Relaxed structures from a DFT study of Mg on Si's site at the 30° Shockley partial in Si (Fd-3m)

They can include metastable forms and reference structures, such as a clean host or a free molecule. Learned potentials proposed many of the starting structures, and made any amorphous part.

The defect in the perfect supercell (MgSi575, net moment 2 μB), relaxed in r2SCAN:
576
Lattice="20.0042 -18.8602 0 20.0042 18.8602 0 0 0 15.3993" pbc="T T T"
Si 20.006 -16.498 0.002
Si 22.227 -15.716 0.001
Si 15.559 -13.353 0.002
Si 22.224 -13.359 0.001
Si 17.782 -12.569 0.001
Si 24.446 -12.577 -0.001
Si 11.113 -10.214 0.001
Si 17.781 -10.213 0
Si 24.445 -10.218 -0.001
Si 13.335 -9.429 0
Si 20.004 -9.428 -0.001
Si 13.336 -7.072 0
Si 26.657 -7.074 0.008
Si 8.891 -6.286 0
Si 15.558 -6.286 -0.001
Si 8.891 -3.929 0
Si 15.56 -3.929 -0.001
Si 22.229 -3.929 -0.001
Si 35.57 -3.907 0.004
Si 4.446 -3.144 0.001
Si 11.114 -3.144 0
Si 17.783 -3.144 -0.001
Si 31.121 -3.101 0.007
Si 4.445 -0.787 0.001
Si 11.114 -0.787 -0.001
Si 17.783 -0.788 -0.001
Si 24.452 -0.787 -0.001
Si 31.111 -0.754 0.023
Si 37.793 -0.775 0.003
Si 0.006 0.005 0.003
Si 6.668 -0.003 0
Si 13.336 -0.002 -0.001
Si 20.006 -0.001 -0.001
Si 26.675 0 0
Si 33.344 0.012 0.004
Si 6.666 2.353 0
Si 20.005 2.357 -0.001
Si 26.673 2.357 0.001
Si 33.342 2.367 0.005
Si 8.889 3.138 0
Si 22.228 3.143 0
Si 28.894 3.148 0.002
Si 35.566 3.152 0.003
Si 15.559 5.495 -0.002
Si 22.227 5.5 0.001
Si 28.894 5.504 0.001
Si 17.781 6.285 0
Si 24.45 6.287 0.001
Si 31.117 6.289 0.001
Si 17.783 8.643 0.001
Si 24.449 8.644 0.001
Si 13.331 9.403 0.004
Si 20.005 9.431 0.002
Si 26.672 9.432 0.001
Si 20.009 11.789 0.002
Si 26.673 11.789 0.001
Si 15.608 12.593 0.022
Si 22.231 12.574 0.001
Si 22.228 14.932 0.002
Si 17.79 15.726 0.006
Si 13.464 11.722 0.203
Si 18.893 -15.714 1.927
Si 18.891 -13.357 1.926
Si 25.559 -13.361 1.924
Si 14.447 -12.569 1.927
Si 21.113 -12.573 1.925
Si 14.447 -10.212 1.926
Si 21.112 -10.216 1.924
Si 27.779 -10.219 1.921
Si 10.001 -9.429 1.926
Si 16.669 -9.428 1.925
Si 23.334 -9.431 1.924
Si 10.002 -7.072 1.925
Si 16.669 -7.071 1.924
Si 23.326 -7.074 1.927
Si 29.999 -7.077 1.912
Si 12.224 -6.286 1.924
Si 18.892 -6.287 1.923
Si 25.544 -6.288 1.928
Si 5.558 -3.929 1.926
Si 12.225 -3.929 1.924
Si 18.895 -3.93 1.923
Si 25.565 -3.93 1.922
Si 32.231 -3.912 1.925
Si 7.78 -3.144 1.925
Si 14.448 -3.144 1.924
Si 21.117 -3.143 1.923
Si 27.793 -3.149 1.914
Si 34.456 -3.135 1.93
Si 1.116 -0.782 1.928
Si 7.78 -0.788 1.925
Si 14.448 -0.787 1.923
Si 21.117 -0.786 1.924
Si 27.787 -0.787 1.924
Si 34.454 -0.777 1.928
Si 3.338 0.002 1.927
Si 10.003 -0.004 1.925
Si 16.671 -0.002 1.923
Si 23.34 -0.001 1.924
Si 30 0.026 1.94
Si 36.677 0.006 1.928
Si 3.335 2.358 1.926
Si 10.001 2.353 1.924
Si 16.671 2.355 1.923
Si 23.34 2.357 1.925
Si 30.002 2.377 1.935
Si 36.675 2.363 1.927
Si 5.557 3.142 1.925
Si 12.224 3.138 1.924
Si 18.893 3.142 1.924
Si 25.562 3.143 1.926
Si 32.229 3.151 1.929
Si 12.222 5.495 1.923
Si 18.893 5.5 1.925
Si 25.561 5.501 1.926
Si 32.229 5.507 1.927
Si 7.777 6.284 1.923
Si 14.45 6.267 1.93
Si 21.116 6.287 1.926
Si 27.783 6.289 1.926
Si 14.452 8.622 1.934
Si 21.116 8.644 1.926
Si 27.783 8.646 1.926
Si 9.998 9.427 1.922
Si 16.668 9.434 1.923
Si 23.339 9.43 1.927
Si 16.707 11.793 1.948
Si 23.341 11.788 1.927
Si 18.922 12.58 1.939
Si 25.563 12.574 1.926
Si 18.901 14.937 1.93
Si 21.122 15.721 1.929
Si 32.217 -6.271 1.958
Si 22.225 -13.359 3.849
Si 24.448 -12.574 3.848
Si 17.779 -10.215 3.85
Si 24.447 -10.216 3.848
Si 20.001 -9.43 3.849
Si 26.669 -9.431 3.846
Si 13.334 -7.071 3.849
Si 26.668 -7.073 3.845
Si 8.892 -6.286 3.85
Si 15.556 -6.286 3.848
Si 28.892 -6.288 3.841
Si 8.892 -3.93 3.85
Si 15.559 -3.929 3.849
Si 22.229 -3.929 3.848
Si 28.897 -3.929 3.846
Si 11.114 -3.145 3.85
Si 17.783 -3.145 3.848
Si 24.453 -3.144 3.847
Si 11.114 -0.788 3.849
Si 17.784 -0.789 3.847
Si 24.451 -0.786 3.85
Si 13.337 -0.003 3.849
Si 20.006 -0.001 3.849
Si 26.674 -0.002 3.849
Si 6.668 2.357 3.849
Si 13.336 2.354 3.848
Si 20.006 2.357 3.849
Si 8.891 3.141 3.849
Si 22.228 3.143 3.85
Si 8.889 5.499 3.847
Si 22.228 5.5 3.85
Si 11.112 6.284 3.847
Si 11.108 8.641 3.847
Si 13.33 9.431 3.845
Si 26.674 11.789 3.85
Si 20.004 -16.501 3.851
Si 22.227 -15.716 3.85
Si 15.557 -13.356 3.851
Si 17.78 -12.572 3.85
Si 11.112 -10.213 3.851
Si 13.335 -9.428 3.85
Si 19.998 -7.073 3.85
Si 22.218 -6.286 3.851
Si 35.566 -3.921 3.854
Si 4.449 -3.142 3.852
Si 31.118 -3.137 3.853
Si 4.448 -0.785 3.851
Si 31.116 -0.778 3.853
Si 37.788 -0.782 3.852
Si 0.002 0.002 3.852
Si 6.67 0 3.85
Si 33.34 0.005 3.853
Si 26.673 2.357 3.851
Si 33.34 2.362 3.853
Si 15.561 3.134 3.851
Si 35.562 3.147 3.852
Si 28.891 3.155 3.857
Si 15.563 5.49 3.854
Si 28.892 5.51 3.854
Si 17.782 6.286 3.85
Si 24.45 6.287 3.851
Si 31.116 6.291 3.852
Si 17.781 8.645 3.85
Si 24.45 8.644 3.851
Si 20.005 9.43 3.852
Si 26.672 9.432 3.85
Si 13.338 11.79 3.869
Si 20.021 11.788 3.862
Si 15.56 12.581 3.852
Si 22.239 12.575 3.857
Si 22.232 14.933 3.853
Si 17.785 15.721 3.853
Si 18.892 -15.715 5.776
Si 18.891 -13.358 5.775
Si 25.559 -13.36 5.773
Si 14.445 -12.571 5.776
Si 21.114 -12.573 5.774
Si 14.445 -10.214 5.775
Si 21.113 -10.216 5.773
Si 27.78 -10.217 5.771
Si 10.001 -9.428 5.776
Si 16.667 -9.429 5.774
Si 23.335 -9.43 5.772
Si 10.002 -7.071 5.775
Si 16.665 -7.072 5.773
Si 23.334 -7.073 5.772
Si 29.999 -7.074 5.769
Si 12.224 -6.286 5.775
Si 18.885 -6.286 5.772
Si 25.558 -6.287 5.77
Si 32.219 -6.28 5.775
Si 5.56 -3.929 5.776
Si 12.225 -3.93 5.774
Si 18.894 -3.929 5.773
Si 25.562 -3.93 5.774
Si 32.228 -3.922 5.78
Si 7.782 -3.144 5.775
Si 14.448 -3.145 5.774
Si 21.117 -3.143 5.773
Si 27.786 -3.145 5.774
Si 34.452 -3.139 5.779
Si 1.113 -0.784 5.776
Si 7.781 -0.787 5.774
Si 14.449 -0.789 5.773
Si 21.116 -0.786 5.774
Si 27.785 -0.787 5.775
Si 34.451 -0.781 5.778
Si 3.336 0.001 5.775
Si 10.004 -0.002 5.774
Si 16.673 -0.008 5.773
Si 23.339 0 5.774
Si 30.006 0.004 5.779
Si 36.675 0.003 5.777
Si 16.675 2.347 5.772
Si 3.334 2.358 5.775
Si 10.002 2.355 5.773
Si 23.339 2.357 5.775
Si 30.005 2.362 5.777
Si 36.674 2.36 5.777
Si 5.556 3.143 5.774
Si 12.225 3.14 5.773
Si 18.894 3.141 5.774
Si 25.561 3.142 5.776
Si 32.228 3.147 5.777
Si 12.223 5.497 5.772
Si 18.895 5.5 5.774
Si 25.561 5.501 5.776
Si 32.227 5.504 5.776
Si 7.778 6.285 5.772
Si 14.445 6.282 5.772
Si 21.117 6.285 5.775
Si 27.78 6.294 5.777
Si 14.445 8.642 5.771
Si 21.117 8.642 5.776
Si 27.782 8.65 5.777
Si 9.998 9.429 5.771
Si 16.666 9.433 5.775
Si 23.34 9.43 5.776
Si 16.672 11.791 5.779
Si 23.349 11.787 5.778
Si 18.896 12.577 5.778
Si 25.569 12.575 5.777
Si 18.896 14.935 5.778
Si 21.119 15.719 5.777
Si 20.004 -16.501 7.7
Si 22.226 -15.717 7.699
Si 15.557 -13.357 7.7
Si 22.225 -13.359 7.699
Si 17.779 -12.572 7.699
Si 24.447 -12.575 7.698
Si 11.112 -10.213 7.7
Si 17.779 -10.215 7.699
Si 24.445 -10.217 7.697
Si 13.335 -9.428 7.7
Si 20 -9.43 7.697
Si 26.668 -9.432 7.696
Si 13.335 -7.071 7.7
Si 19.995 -7.073 7.695
Si 26.664 -7.074 7.696
Si 8.893 -6.287 7.701
Si 15.557 -6.286 7.7
Si 22.215 -6.286 7.692
Si 28.888 -6.289 7.696
Si 8.892 -3.93 7.7
Si 15.559 -3.929 7.699
Si 22.228 -3.929 7.698
Si 28.895 -3.93 7.703
Si 35.564 -3.923 7.703
Si 4.448 -3.143 7.7
Si 11.114 -3.145 7.699
Si 17.783 -3.145 7.699
Si 24.452 -3.143 7.7
Si 31.117 -3.14 7.708
Si 4.447 -0.786 7.7
Si 11.114 -0.789 7.698
Si 17.784 -0.789 7.699
Si 24.451 -0.786 7.699
Si 31.116 -0.781 7.704
Si 37.787 -0.783 7.702
Si 0.001 0.002 7.701
Si 6.669 -0.001 7.699
Si 13.337 -0.004 7.698
Si 20.006 -0.001 7.699
Si 26.674 -0.002 7.702
Si 33.34 0.004 7.703
Si 6.668 2.356 7.698
Si 13.336 2.352 7.696
Si 20.005 2.356 7.699
Si 26.673 2.357 7.701
Si 33.339 2.361 7.702
Si 8.89 3.14 7.698
Si 15.562 3.13 7.693
Si 22.228 3.142 7.7
Si 35.562 3.146 7.701
Si 28.892 3.152 7.699
Si 8.888 5.497 7.697
Si 15.564 5.485 7.688
Si 22.228 5.5 7.701
Si 28.893 5.508 7.699
Si 11.111 6.281 7.696
Si 17.781 6.285 7.698
Si 24.45 6.286 7.701
Si 31.116 6.29 7.701
Si 11.107 8.639 7.695
Si 17.78 8.644 7.7
Si 24.45 8.644 7.701
Si 13.329 9.426 7.698
Si 20.004 9.43 7.7
Si 26.672 9.432 7.702
Si 13.334 11.785 7.681
Si 20.015 11.787 7.696
Si 26.675 11.789 7.703
Si 15.556 12.579 7.705
Si 22.235 12.575 7.699
Si 22.23 14.932 7.701
Si 17.783 15.72 7.702
Si 18.892 -15.715 9.625
Si 18.89 -13.358 9.624
Si 25.558 -13.362 9.622
Si 14.447 -12.569 9.625
Si 21.112 -12.574 9.623
Si 14.446 -10.213 9.624
Si 21.11 -10.217 9.622
Si 27.776 -10.221 9.621
Si 10.001 -9.429 9.626
Si 16.669 -9.428 9.624
Si 23.332 -9.432 9.62
Si 10.003 -7.072 9.626
Si 16.669 -7.071 9.624
Si 23.319 -7.074 9.614
Si 29.989 -7.08 9.624
Si 12.225 -6.286 9.625
Si 18.891 -6.287 9.623
Si 25.535 -6.289 9.61
Si 32.208 -6.279 9.592
Si 5.557 -3.929 9.626
Si 12.226 -3.93 9.624
Si 18.894 -3.93 9.624
Si 25.564 -3.931 9.624
Si 32.23 -3.919 9.637
Si 7.78 -3.145 9.625
Si 14.448 -3.144 9.624
Si 21.117 -3.144 9.623
Si 27.792 -3.149 9.634
Si 34.453 -3.138 9.627
Si 1.114 -0.784 9.625
Si 7.779 -0.789 9.624
Si 14.448 -0.787 9.624
Si 21.117 -0.786 9.624
Si 27.787 -0.788 9.626
Si 34.452 -0.78 9.628
Si 3.336 0 9.624
Si 10.002 -0.005 9.623
Si 16.671 -0.003 9.624
Si 23.34 -0.001 9.625
Si 30.003 0.018 9.621
Si 36.675 0.004 9.627
Si 3.334 2.357 9.624
Si 10.001 2.351 9.622
Si 16.671 2.354 9.623
Si 23.339 2.357 9.625
Si 30.003 2.371 9.622
Si 36.674 2.361 9.626
Si 5.556 3.141 9.623
Si 12.223 3.135 9.621
Si 18.893 3.142 9.624
Si 25.562 3.143 9.626
Si 32.229 3.149 9.626
Si 12.222 5.49 9.62
Si 18.893 5.499 9.624
Si 25.561 5.5 9.626
Si 32.228 5.506 9.625
Si 7.776 6.282 9.622
Si 14.451 6.256 9.612
Si 21.115 6.286 9.625
Si 27.783 6.289 9.626
Si 14.454 8.607 9.602
Si 21.116 8.644 9.625
Si 27.783 8.646 9.626
Si 9.995 9.423 9.619
Si 16.665 9.43 9.627
Si 23.338 9.43 9.625
Si 16.692 11.791 9.616
Si 23.34 11.787 9.626
Si 18.911 12.577 9.62
Si 25.562 12.574 9.626
Si 18.897 14.935 9.627
Si 21.119 15.719 9.626
Si 13.441 11.687 11.342
Si 20.005 -16.5 11.549
Si 22.226 -15.718 11.548
Si 15.559 -13.354 11.549
Si 22.223 -13.361 11.547
Si 17.782 -12.569 11.549
Si 24.444 -12.578 11.547
Si 17.781 -10.213 11.549
Si 24.442 -10.22 11.544
Si 13.335 -9.429 11.55
Si 20.003 -9.429 11.548
Si 26.663 -9.437 11.545
Si 13.336 -7.072 11.55
Si 20.002 -7.072 11.548
Si 26.64 -7.077 11.526
Si 15.558 -6.286 11.549
Si 22.224 -6.286 11.547
Si 28.856 -6.303 11.542
Si 8.891 -3.93 11.55
Si 15.56 -3.929 11.549
Si 22.229 -3.929 11.548
Si 11.114 -3.144 11.549
Si 17.783 -3.145 11.549
Si 24.452 -3.145 11.549
Si 4.445 -0.788 11.55
Si 11.114 -0.788 11.549
Si 17.783 -0.788 11.549
Si 24.452 -0.787 11.549
Si 31.114 -0.769 11.541
Si 0.003 0.002 11.549
Si 6.668 -0.004 11.549
Si 13.336 -0.002 11.549
Si 20.006 -0.001 11.549
Si 6.665 2.352 11.548
Si 13.335 2.355 11.548
Si 20.005 2.357 11.549
Si 8.888 3.135 11.546
Si 15.559 3.138 11.549
Si 22.227 3.143 11.55
Si 8.883 5.489 11.546
Si 15.559 5.494 11.548
Si 11.107 6.275 11.544
Si 17.78 6.285 11.549
Si 11.093 8.629 11.546
Si 17.782 8.642 11.549
Si 13.333 9.375 11.529
Si 20.004 9.43 11.55
Si 15.583 12.587 11.547
Si 11.113 -10.214 11.55
Si 8.891 -6.286 11.55
Si 28.909 -3.941 11.56
Si 35.561 -3.912 11.557
Si 4.446 -3.144 11.55
Si 31.125 -3.122 11.564
Si 37.79 -0.779 11.552
Si 26.675 -0.001 11.551
Si 33.343 0.008 11.554
Si 26.673 2.357 11.55
Si 33.342 2.364 11.55
Si 28.895 3.147 11.552
Si 35.565 3.151 11.55
Si 22.227 5.5 11.55
Si 28.894 5.504 11.551
Si 24.449 6.287 11.55
Si 31.117 6.289 11.551
Si 24.449 8.644 11.551
Si 26.672 9.432 11.551
Si 20.008 11.788 11.552
Si 26.673 11.788 11.55
Si 22.23 12.574 11.551
Si 22.227 14.931 11.551
Si 17.783 15.721 11.551
Si 29.869 -7.176 13.45
Si 18.906 -15.698 13.475
Si 25.539 -13.386 13.473
Si 18.899 -13.346 13.474
Si 14.447 -12.571 13.475
Si 21.12 -12.566 13.474
Si 27.744 -10.273 13.469
Si 14.447 -10.214 13.475
Si 21.117 -10.211 13.473
Si 10.001 -9.429 13.475
Si 16.669 -9.429 13.474
Si 23.339 -9.428 13.472
Si 10.002 -7.072 13.475
Si 16.669 -7.072 13.474
Si 23.338 -7.071 13.472
Si 12.224 -6.286 13.474
Si 18.891 -6.286 13.473
Si 25.561 -6.288 13.471
Mg 32.232 -6.288 13.475
Si 5.557 -3.929 13.475
Si 12.225 -3.93 13.474
Si 18.894 -3.929 13.473
Si 25.565 -3.931 13.473
Si 32.28 -3.763 13.497
Si 7.78 -3.144 13.475
Si 14.448 -3.144 13.474
Si 21.117 -3.144 13.473
Si 27.789 -3.145 13.474
Si 34.486 -3.067 13.482
Si 1.109 -0.789 13.476
Si 7.78 -0.787 13.474
Si 14.448 -0.787 13.473
Si 21.117 -0.786 13.473
Si 27.788 -0.787 13.475
Si 34.492 -0.729 13.479
Si 3.33 -0.007 13.475
Si 10.002 -0.002 13.473
Si 16.672 -0.003 13.473
Si 23.34 -0.001 13.474
Si 30.009 0.003 13.478
Si 36.703 0.041 13.477
Si 3.325 2.347 13.474
Si 10.001 2.355 13.473
Si 16.672 2.354 13.473
Si 23.339 2.357 13.475
Si 30.006 2.36 13.476
Si 36.691 2.388 13.476
Si 5.545 3.124 13.473
Si 12.224 3.141 13.473
Si 18.893 3.142 13.474
Si 25.562 3.143 13.475
Si 32.23 3.146 13.477
Si 12.221 5.498 13.472
Si 18.893 5.5 13.474
Si 25.561 5.501 13.475
Si 32.229 5.504 13.476
Si 7.751 6.245 13.471
Si 14.445 6.281 13.473
Si 21.115 6.286 13.475
Si 27.782 6.29 13.476
Si 14.452 8.639 13.472
Si 21.116 8.644 13.475
Si 27.783 8.646 13.475
Si 9.941 9.372 13.467
Si 16.672 9.428 13.475
Si 23.338 9.43 13.475
Si 16.674 11.784 13.478
Si 23.341 11.788 13.476
Si 18.895 12.575 13.476
Si 25.563 12.574 13.475
Si 18.892 14.933 13.477
Si 21.114 15.715 13.476
Si 26.667 -9.434 15.395
Si 20.003 -7.072 15.397
Si 22.224 -6.286 15.397
Si 28.88 -6.301 15.383
Si 28.912 -3.938 15.388
Si 24.453 -3.144 15.397
Si 13.336 2.355 15.397
Si 15.559 3.139 15.398
Si 8.885 5.493 15.397
Si 11.109 6.283 15.398
Si 11.096 8.64 15.391
